Crystal record: RaTiO3 (Pm-3m)

RaTiO3 was derived from RaHfO3 (Pm-3m; itself a constructed crystal) by replacing Hf by Ti.

How was it computed?
We optimised the atoms and lattice with plane-wave r2SCAN in our DFT code, keeping the symmetry. We then ran the hybrid HSE06 (our DFT code) on the result. For comparison we relaxed it with PBEsol (our DFT code) and the machine-learned potential PET-MAD-S 1.6.

Computing times, on virtual CPUs of a shared AMD EPYC server
Method | k-points | One run
r2SCAN (our DFT code) | 6×6×6 | 20 s on 1 CPU
PBEsol (our DFT code) | 6×6×6 | 13 s on 1 CPU
OFR2 (VASP) | 6×6×6 | not given
r2SCAN+D3(BJ)-ATM (our DFT code) | 6×6×6 | 9.7 s on 1 CPU
DD-r2SCANH (VASP) | 3×3×3 | not given
HSE06 (our DFT code) | 4×4×4 | 36 s on 1 CPU
HSE06+BSE (VASP) | 7×7×7 | not given
PET-MAD-S 1.6 | n/a | 1 s on 1 CPU
One run is the wall time to compute the 5-atom cell from scratch, at fixed geometry with those k-points, plus any analysis of its bands, orbitals and charges, which differs between methods. One run of DD-r2SCANH (VASP) leaves out the run for its permittivity. Semilocal runs correct the energies, forces and stresses of HSE06 (our DFT code) for a coarse k-mesh, and a single run's time leaves them out. The time of a method with +BSE in its name includes its semilocal bands and screening, but not the run whose gap it borrows.

Spin-orbit coupling is left out of the properties listed below, though the crystal holds Ra. The HSE06 k-mesh is coarse, which can put its gap about 0.05 eV off.

Where are the atoms?
The crystal is cubic (Pm-3m). Its primitive cell in extended XYZ format, in Å:
5
Lattice="4.0504 0 0 0 4.0504 0 0 0 4.0504" pbc="T T T"
O 0 2.025 2.025
O 2.025 0 2.025
O 2.025 2.025 0
Ti 2.025 2.025 2.025
Ra 0 0 0

Ti has 6 O at 2.03 Å.

What does the calculation predict?
Band gap (eV): r2SCAN gives 2.05, HSE06 gives 3.02, PBEsol gives 1.69
Formation energy (eV/atom): r2SCAN gives −3.265, PBEsol gives −3.090
Volume per atom (Å³): r2SCAN gives 13.29, PBEsol gives 13.03, PET-MAD-S 1.6 gives 13.35
Bulk modulus (GPa): PBEsol gives 174, PET-MAD-S 1.6 gives 150
Harmonic-mean hole mass (m_e): r2SCAN gives 0.58, HSE06 gives 0.56, PBEsol gives 0.55
Long-wavelength refractive index: r2SCAN gives 2.49, PBEsol gives 2.63
Shear modulus (GPa): PBEsol gives 112, PET-MAD-S 1.6 gives 101
Debye temperature from elasticity (K): PBEsol gives 518, PET-MAD-S 1.6 gives 494

In r2SCAN the gap is direct; the valence edge is mainly O p; the conduction edge is mainly Ti d. Excitons were added by the Bethe-Salpeter equation (HSE06+BSE, in VASP), on r2SCAN bands moved rigidly to the gap of HSE06. The equation's k-mesh and limited bands can put its refractive index 5% off, or 10% near the absorption edge. HSE06's gap is often 1 to 3 eV too narrow in a wide-gap crystal, and about 1 eV in a thin film, which puts the excitons too low by as much, and an index up to 15% too high. In HSE06+BSE, the mean refractive index at 589 nm is 2.78.

What is known of its stability?
At 0 K, r2SCAN finds it unstable, with imaginary vibration at the zone centre (down to 302i cm⁻¹).